Relaxed structures from a DFT study of these cases:
- H2 adsorbed on amorphous Al2O3 with 7.2 OH per nm², carrying the product of O-H* + Ru(PhEt)(Et-chd) → O-Ru(PhEt)(Et-chd·H)*
- the reaction Ru(PhEt)(Et-chd·H)* + H2 → Ru(Et-chd·H)(H2)* + PhEt (with further changes of bonds) on amorphous Al2O3 with 7.2 OH per nm², carrying the product of O-H* + Ru(PhEt)(Et-chd) → O-Ru(PhEt)(Et-chd·H)*
- the reaction Ru(PhEt)(Et-chd·H)* + H2 → RuH(PhEt)(Et-chd·H)* + H* (with that H on an atom that held the fragment) on amorphous Al2O3 with 7.2 OH per nm², carrying the product of O-H* + Ru(PhEt)(Et-chd) → O-Ru(PhEt)(Et-chd·H)*
- the reaction Ru(PhEt)(Et-chd·H)* + H2 → RuH(PhEt)* + Et-chd·H2 on amorphous Al2O3 with 7.2 OH per nm², carrying the product of O-H* + Ru(PhEt)(Et-chd) → O-Ru(PhEt)(Et-chd·H)*

They can include metastable forms and reference structures, such as a clean host or a free molecule. Learned potentials proposed many of the starting structures, and made any amorphous part.

A slab (Al36C16H38O61Ru), relaxed in r2SCAN+rVV10 with the first 52 atoms held:
152
Lattice="10.3634 0 0 -0.0736 10.699 0 0 0 32.5" pbc="T T F"
H 0.559 4.656 6
H 9.607 0.713 6.199
H 5.632 10.403 6.731
O 0.467 5.129 6.829
O 9.748 10.666 6.761
H 9.216 6.821 7.071
O 5.081 10.394 7.52
H 5.85 3.325 7.611
H 1.074 0.032 7.696
O 8.667 6.339 7.703
O 9.895 2.857 7.856
O 7.309 9.059 7.923
O 7.394 1.112 8.008
O 5.21 2.731 8.013
O 2.407 3.369 8.13
Al 9.449 4.684 8.081
Al 1.776 5.05 8.104
O 2.843 6.349 8.106
Al 8.641 10.293 8.097
O 1.708 0.529 8.281
Al 1.059 2.227 8.485
Al 5.694 1.061 8.626
O 7.882 4.029 8.639
O 9.609 8.793 8.656
Al 8.473 2.212 8.85
Al 5.698 9.097 8.78
Al 8.071 7.672 8.858
O 3.776 9.044 9.201
Al 3.864 3.176 9.336
O 0.419 4.942 9.326
O 9.387 0.712 9.424
Al 3.141 7.388 9.432
O 4.031 1.361 9.509
O 6.329 7.542 9.528
Al 2.936 10.63 9.5
O 5.972 10.427 9.972
Al 6.879 4.149 10.114
O 0.801 2.328 10.245
O 5.134 4.168 10.174
Al 10.305 8.272 10.16
O 1.593 7.613 10.329
O 9.011 7.104 10.36
O 7.605 2.534 10.503
O 2.728 4.054 10.619
Al 0.226 0.58 10.739
O 4.096 6.629 10.674
Al 0.954 4.024 10.781
O 1.936 10.629 10.955
O 7.274 5.504 11.122
Al 5.875 6.843 11.183
O 9.971 9.604 11.252
Al 4.009 4.947 11.604
Al 5.879 10.12 11.643
Al 8.896 5.932 11.696
O 10.056 4.538 11.955
Al 8.01 1.81 12.086
Al 1.992 7.265 12.083
O 9.743 1.332 12.209
O 6.365 8.452 12.2
O 4.384 10.537 12.507
O 6.886 0.548 12.573
O 2.478 5.647 12.574
O 5.231 5.972 12.619
O 0.267 7.407 12.65
Al 2.551 10.394 12.69
O 4.501 3.569 12.766
Al 10.096 9.112 12.895
O 2.729 8.531 13.073
O 7.618 3.11 13.183
O 2.297 1.427 13.326
O 8.609 5.914 13.501
O 0.878 10.218 13.532
Al 0.391 1.198 13.71
Al 3.484 2.588 13.83
Al 5.997 3.335 13.778
Al 9.671 4.352 13.81
Al 7.063 8.53 13.885
O 8.815 8.584 13.942
Al 5.348 0.237 14.053
Al 2.264 5.351 14.316
Al 5.113 6.161 14.319
O 0.293 2.905 14.365
Al 9.943 7.029 14.446
O 5.061 1.916 14.493
O 0.543 5.507 14.537
H 1.234 3.243 14.674
O 2.621 3.735 14.811
O 6.481 7.154 14.8
O 6.627 10.014 14.801
O 9.406 0.892 14.917
O 6.025 4.725 14.906
O 3.476 6.575 14.889
O 3.887 9.987 14.915
Al 2.824 8.345 14.951
Al 7.625 5.632 15.065
O 0.951 8.043 15.178
O 8.625 4.126 15.323
Al 8.023 10.687 15.738
Al 9.059 2.464 15.83
O 8.841 6.714 15.935
H 3.888 10.088 15.883
H 0.696 8.536 15.968
H 8.572 7.591 16.301
O 7.682 1.508 16.562
O 2.992 8.651 16.701
O 8.568 9.31 16.691
H 4.939 2.249 17.078
H 0.517 5.647 17.336
H 2.757 7.965 17.324
O 9.904 2.678 17.374
H 7.24 3.796 17.391
H -0.004 3.512 17.507
H 5.821 4.716 17.459
H 8.567 9.409 17.646
H 2.566 2.572 17.844
H 3.446 4.097 17.885
H 1.007 5.452 17.866
C 4.711 2.347 18.145
H 9.404 0.462 18.248
C 6.481 4.209 18.173
C 3.39 3.099 18.329
H 1.1 10.645 18.341
H 6.83 10.688 18.389
H 4.608 1.329 18.54
Ru 7.83 2.395 18.512
H 7.971 5.745 18.503
C 5.867 3.014 18.84
C 7.329 5.09 19.097
C 8.86 0.619 19.174
H 2.591 0.202 19.342
C 7.451 0.335 19.261
H 3.145 3.209 19.389
C 1.456 10.649 19.372
H 0.862 1.947 19.784
H 6.719 5.723 19.753
H 1.359 9.636 19.769
C 8.138 4.059 19.86
H 9.172 4.26 20.124
C 0.76 0.954 20.236
C 9.662 0.64 20.367
C 5.9 3.097 20.352
C 7.401 3.079 20.532
C 6.837 10.692 20.539
H 5.799 10.384 20.605
H 5.447 2.206 20.787
H 5.395 3.975 20.785
H 1.206 1.002 21.233
H 7.857 2.481 21.309
C 9.08 0.339 21.568
C 7.628 10.698 21.651
H 9.683 0.338 22.47
H 7.21 10.419 22.612

A slab (Al36C16H38O61Ru), relaxed in r2SCAN+rVV10 with the first 52 atoms held:
152
Lattice="10.3634 0 0 -0.0736 10.699 0 0 0 32.5" pbc="T T F"
H 0.559 4.656 6
H 9.607 0.713 6.199
H 5.632 10.403 6.731
O 0.467 5.129 6.829
O 9.748 10.666 6.761
H 9.216 6.821 7.071
O 5.081 10.394 7.52
H 5.85 3.325 7.611
H 1.074 0.032 7.696
O 8.667 6.339 7.703
O 9.895 2.857 7.856
O 7.309 9.059 7.923
O 7.394 1.112 8.008
O 5.21 2.731 8.013
O 2.407 3.369 8.13
Al 9.449 4.684 8.081
Al 1.776 5.05 8.104
O 2.843 6.349 8.106
Al 8.641 10.293 8.097
O 1.708 0.529 8.281
Al 1.059 2.227 8.485
Al 5.694 1.061 8.626
O 7.882 4.029 8.639
O 9.609 8.793 8.656
Al 8.473 2.212 8.85
Al 5.698 9.097 8.78
Al 8.071 7.672 8.858
O 3.776 9.044 9.201
Al 3.864 3.176 9.336
O 0.419 4.942 9.326
O 9.387 0.712 9.424
Al 3.141 7.388 9.432
O 4.031 1.361 9.509
O 6.329 7.542 9.528
Al 2.936 10.63 9.5
O 5.972 10.427 9.972
Al 6.879 4.149 10.114
O 0.801 2.328 10.245
O 5.134 4.168 10.174
Al 10.305 8.272 10.16
O 1.593 7.613 10.329
O 9.011 7.104 10.36
O 7.605 2.534 10.503
O 2.728 4.054 10.619
Al 0.226 0.58 10.739
O 4.096 6.629 10.674
Al 0.954 4.024 10.781
O 1.936 10.629 10.955
O 7.274 5.504 11.122
Al 5.875 6.843 11.183
O 9.971 9.604 11.252
Al 4.009 4.947 11.604
Al 5.881 10.118 11.642
Al 8.897 5.93 11.697
O 10.056 4.54 11.954
Al 8.012 1.809 12.085
Al 1.992 7.269 12.084
O 9.742 1.329 12.214
O 6.368 8.447 12.193
O 4.387 10.532 12.507
O 6.889 0.545 12.573
O 2.48 5.651 12.574
O 5.231 5.972 12.62
O 0.267 7.409 12.651
Al 2.551 10.399 12.693
O 4.508 3.564 12.751
Al 10.1 9.114 12.896
O 2.724 8.538 13.075
O 7.622 3.114 13.176
O 2.306 1.426 13.33
O 8.613 5.912 13.504
O 0.871 10.227 13.541
Al 0.389 1.209 13.72
Al 3.492 2.59 13.824
Al 6 3.338 13.763
Al 9.676 4.344 13.815
Al 7.066 8.517 13.874
O 8.817 8.589 13.945
Al 5.355 0.235 14.049
O 0.32 2.918 14.339
Al 2.268 5.357 14.316
Al 5.112 6.161 14.32
Al 9.946 7.028 14.448
O 5.071 1.917 14.48
O 0.546 5.507 14.541
H 1.246 3.25 14.656
O 2.659 3.752 14.809
O 6.484 7.149 14.799
O 6.628 9.995 14.79
O 9.403 0.927 14.944
O 6.026 4.723 14.901
O 3.477 6.586 14.89
O 3.89 9.993 14.917
Al 2.824 8.353 14.955
Al 7.626 5.629 15.064
O 0.95 8.046 15.179
O 8.615 4.114 15.322
Al 8.031 10.659 15.716
Al 8.975 2.46 15.889
O 8.844 6.707 15.936
H 3.892 10.1 15.884
H 0.684 8.554 15.957
H 8.581 7.58 16.311
O 7.608 1.45 16.541
O 2.991 8.659 16.705
O 8.612 9.311 16.685
H 4.806 1.692 16.892
H 6.818 3.592 17.325
H 5.289 4.295 17.254
H 0.611 5.608 17.316
H 2.748 7.969 17.321
H 2.346 1.677 17.46
O 9.716 2.714 17.472
H 2.993 3.312 17.459
H 10.147 3.562 17.6
H 8.652 9.437 17.636
C 4.47 1.783 17.929
H 1.08 5.392 17.857
C 3.048 2.346 17.965
C 5.939 3.892 18.038
H 6.827 10.522 18.258
H 9.343 0.563 18.433
H 4.471 0.775 18.36
Ru 7.506 2.297 18.496
H 7.156 5.639 18.461
C 5.458 2.632 18.684
H 2.698 2.472 18.992
C 6.577 4.892 19.009
C 7.302 0.198 19.194
C 8.674 0.62 19.289
H 5.832 5.425 19.612
H 0.927 0.795 19.784
C 7.476 3.994 19.84
H 0.095 3.118 19.918
C 5.373 2.73 20.193
H 8.445 4.352 20.17
H 5.556 10.078 20.306
C 6.56 10.479 20.384
C 6.846 2.92 20.477
C 9.313 0.66 20.575
H 5.01 1.792 20.612
H 4.726 3.538 20.572
C 0.377 1.112 20.676
C 0.483 2.633 20.814
H 1.521 2.943 20.956
H 7.328 2.398 21.293
H 0.848 0.634 21.54
C 7.195 10.526 21.591
C 8.611 0.277 21.688
H 10.267 2.983 21.672
H 6.684 10.187 22.485
H 9.101 0.285 22.656

A slab (Al36C16H36O61Ru), relaxed in r2SCAN+rVV10 with the first 52 atoms held:
150
Lattice="10.3634 0 0 -0.0736 10.699 0 0 0 32.5" pbc="T T F"
H 0.559 4.656 6
H 9.607 0.713 6.198
H 5.632 10.403 6.731
O 0.467 5.129 6.828
O 9.748 10.666 6.761
H 9.216 6.821 7.071
O 5.081 10.394 7.52
H 5.85 3.325 7.611
H 1.074 0.032 7.696
O 8.667 6.339 7.703
O 9.895 2.857 7.856
O 7.309 9.059 7.923
O 7.394 1.112 8.008
O 5.21 2.731 8.013
O 2.407 3.369 8.13
Al 9.449 4.684 8.081
Al 1.776 5.05 8.104
O 2.843 6.349 8.106
Al 8.641 10.293 8.097
O 1.708 0.529 8.281
Al 1.059 2.227 8.485
Al 5.694 1.061 8.626
O 7.882 4.029 8.639
O 9.609 8.793 8.656
Al 8.473 2.212 8.85
Al 5.698 9.097 8.78
Al 8.071 7.672 8.858
O 3.776 9.044 9.201
Al 3.864 3.176 9.336
O 0.419 4.942 9.326
O 9.387 0.712 9.424
Al 3.141 7.388 9.432
O 4.031 1.361 9.509
O 6.329 7.542 9.528
Al 2.936 10.63 9.5
O 5.972 10.427 9.972
Al 6.879 4.149 10.114
O 0.801 2.328 10.245
O 5.134 4.168 10.174
Al 10.305 8.272 10.16
O 1.593 7.613 10.329
O 9.011 7.104 10.36
O 7.605 2.534 10.503
O 2.728 4.054 10.619
Al 0.226 0.58 10.739
O 4.096 6.629 10.674
Al 0.954 4.024 10.782
O 1.936 10.629 10.955
O 7.274 5.504 11.122
Al 5.875 6.843 11.183
O 9.971 9.604 11.252
Al 4.009 4.947 11.604
Al 5.905 10.124 11.649
Al 8.889 5.93 11.699
O 10.06 4.559 11.954
Al 8.028 1.814 12.085
Al 1.982 7.272 12.089
O 9.759 1.341 12.185
O 6.38 8.436 12.184
O 4.398 10.51 12.518
O 6.943 0.523 12.57
O 2.476 5.656 12.577
O 5.234 5.975 12.622
O 0.263 7.442 12.682
Al 2.549 10.394 12.688
O 4.521 3.567 12.759
Al 10.076 9.144 12.903
O 2.725 8.536 13.074
O 7.629 3.109 13.189
O 2.321 1.425 13.31
O 8.62 5.929 13.517
O 0.874 10.232 13.538
Al 0.407 1.228 13.684
Al 3.492 2.596 13.822
Al 6.008 3.311 13.785
Al 9.703 4.362 13.819
Al 7.055 8.487 13.861
O 8.807 8.628 13.988
Al 5.279 0.206 14.087
O 0.345 2.933 14.282
Al 2.277 5.363 14.324
Al 5.127 6.13 14.326
O 5.055 1.897 14.48
Al 9.958 7.044 14.458
H 1.259 3.255 14.64
O 0.555 5.523 14.552
O 9.364 0.952 14.818
O 2.663 3.756 14.804
O 6.494 7.131 14.813
O 6.562 9.948 14.78
O 6.046 4.703 14.909
O 3.501 6.585 14.886
Al 2.817 8.334 14.942
O 3.814 9.996 14.941
Al 7.637 5.604 15.081
O 0.961 8.045 15.212
O 8.667 4.133 15.346
Al 8.035 0.049 15.549
Al 8.986 2.462 15.848
H 3.748 10.131 15.903
O 8.849 6.721 15.956
H 1.009 8.016 16.182
O 7.534 1.526 16.383
H 8.506 7.528 16.366
O 2.843 8.555 16.726
H 9.576 9.708 16.823
O 8.618 9.789 16.893
H 5.31 0.906 17.03
O 10.012 2.273 17.248
H 5.804 3.131 17.287
H 3.442 8.068 17.291
H 5.72 9.186 17.725
H 10.266 3.018 17.791
C 5.308 1.169 18.091
Ru 8.168 0.872 18.307
C 5.792 2.629 18.254
H 0.196 0.024 18.378
H 4.275 1.067 18.453
H 7.762 3.557 18.758
C 5.787 9.471 18.785
C 6.222 0.239 18.885
C 7.169 2.654 18.892
H 5.103 3.19 18.898
H 3.622 9.629 19.071
H 6.591 8.865 19.213
H 8.727 9.127 19.244
C 10.027 0.223 19.304
H 4.284 8.039 19.45
C 4.48 9.114 19.502
H 1.05 1.807 19.818
C 8.998 10.001 19.82
C 7.397 1.841 20.021
C 0.294 1.132 20.205
C 6.314 0.828 20.297
H 5.367 1.275 20.648
H 4.536 9.378 20.561
H 8.142 2.099 20.765
H 6.628 0.097 21.038
C 8.754 9.989 21.219
C 10.347 1.126 21.534
H 8.092 9.23 21.626
C 9.421 0.187 22.071
H 0.47 1.827 22.206
C 9.177 0.152 23.553
H 8.207 10.26 23.759
H 8.974 1.166 23.912
H 0.121 9.243 24.017
H 0.908 0.15 24.14
C 10.29 10.272 24.326
H 10.101 10.277 25.401

A slab (Al36C8H24O61Ru), relaxed in r2SCAN+rVV10 with the first 52 atoms held:
130
Lattice="10.3634 0 0 -0.0736 10.699 0 0 0 32.5" pbc="T T F"
H 0.559 4.656 6
H 9.607 0.713 6.198
H 5.632 10.403 6.731
O 0.467 5.129 6.828
O 9.748 10.666 6.761
H 9.216 6.821 7.071
O 5.081 10.394 7.52
H 5.85 3.325 7.611
H 1.074 0.032 7.696
O 8.667 6.339 7.703
O 9.895 2.857 7.856
O 7.309 9.059 7.923
O 7.394 1.112 8.008
O 5.21 2.731 8.013
O 2.407 3.369 8.13
Al 9.449 4.684 8.081
Al 1.776 5.05 8.104
O 2.843 6.349 8.106
Al 8.641 10.293 8.097
O 1.708 0.529 8.281
Al 1.059 2.227 8.485
Al 5.694 1.061 8.626
O 7.882 4.029 8.639
O 9.609 8.793 8.656
Al 8.473 2.212 8.85
Al 5.698 9.097 8.78
Al 8.071 7.672 8.858
O 3.776 9.044 9.201
Al 3.864 3.176 9.336
O 0.419 4.942 9.326
O 9.387 0.712 9.424
Al 3.141 7.388 9.432
O 4.031 1.361 9.509
O 6.329 7.542 9.528
Al 2.936 10.63 9.5
O 5.972 10.427 9.972
Al 6.879 4.149 10.114
O 0.801 2.328 10.245
O 5.134 4.168 10.174
Al 10.305 8.272 10.16
O 1.593 7.613 10.329
O 9.011 7.104 10.36
O 7.605 2.534 10.503
O 2.728 4.054 10.619
Al 0.226 0.58 10.739
O 4.096 6.629 10.674
Al 0.954 4.024 10.782
O 1.936 10.629 10.955
O 7.274 5.504 11.122
Al 5.875 6.843 11.183
O 9.971 9.604 11.252
Al 4.009 4.947 11.604
Al 8.893 5.935 11.696
Al 5.891 10.152 11.657
O 10.049 4.554 11.941
Al 8.038 1.826 12.079
Al 1.991 7.267 12.08
O 9.752 1.319 12.217
O 6.357 8.447 12.172
O 4.39 10.548 12.543
O 6.905 0.59 12.556
O 2.481 5.647 12.57
O 5.228 5.952 12.615
O 0.272 7.416 12.658
Al 2.542 10.397 12.702
O 4.549 3.512 12.759
Al 10.093 9.118 12.894
O 2.728 8.53 13.072
O 7.681 3.146 13.176
O 2.324 1.416 13.363
O 8.6 5.926 13.506
O 0.865 10.226 13.542
Al 0.369 1.2 13.745
Al 3.485 2.604 13.837
Al 6.049 3.329 13.767
Al 9.639 4.34 13.799
Al 7.062 8.478 13.838
O 8.809 8.586 13.935
Al 5.27 0.188 14.129
O 0.319 2.932 14.246
Al 2.246 5.363 14.308
Al 5.111 6.136 14.314
Al 9.94 7.031 14.446
O 0.528 5.505 14.534
O 5.069 1.918 14.595
H 1.203 3.256 14.616
O 6.587 9.945 14.71
O 2.678 3.776 14.813
O 6.473 7.135 14.796
O 6.036 4.709 14.893
O 3.48 6.567 14.889
O 3.783 9.985 14.934
O 9.397 0.94 14.98
Al 2.815 8.328 14.955
Al 7.628 5.639 15.092
O 0.96 8.037 15.178
O 8.636 4.155 15.35
Al 8 0.022 15.635
Al 8.921 2.492 15.916
O 8.836 6.757 15.943
H 3.812 10.121 15.9
H 0.792 8.366 16.07
O 7.376 1.604 16.173
H 8.535 7.615 16.313
H 5.451 0.239 16.62
O 2.977 8.572 16.727
O 8.37 9.462 16.765
Ru 5.432 1.818 16.862
H 4.065 4.608 16.936
H 2.584 2.62 17.046
O 9.903 2.536 17.343
H 2.973 7.804 17.297
H 6.16 5.675 17.376
C 4.377 3.758 17.532
H 8.856 9.732 17.546
C 3.525 2.608 17.581
H 10.231 3.393 17.615
H 7.546 4.627 17.746
C 5.637 3.759 18.129
C 6.554 4.945 18.091
C 3.899 1.472 18.328
H 3.253 0.603 18.356
C 6.069 2.533 18.747
C 5.193 1.432 18.927
H 7.1 2.446 19.076
H 5.547 0.533 19.413
H 7.367 6.471 19.394
C 6.692 5.616 19.458
H 5.724 5.969 19.817
H 7.093 4.92 20.196

A molecule (C8H14), relaxed in r2SCAN+rVV10:
22
C8H14
H -1.74 -1.217 -0.854
C -0.213 -0.084 2.821
C -1 -0.169 1.52
C -0.135 -0.297 0.268
C -0.992 -0.43 -0.989
C -0.139 -0.711 -2.221
C 1.055 0.191 -2.284
C 1.471 0.919 -1.25
C 0.83 0.879 0.104
H -0.879 -0.079 3.685
H 0.461 -0.938 2.925
H 0.392 0.823 2.87
H -1.637 0.718 1.415
H -1.679 -1.027 1.562
H -1.542 0.508 -1.136
H -0.736 -0.596 -3.132
H 0.191 -1.759 -2.221
H 1.59 0.248 -3.228
H 2.329 1.574 -1.371
H 1.612 0.838 0.869
H 0.292 1.821 0.289
H 0.468 -1.212 0.361
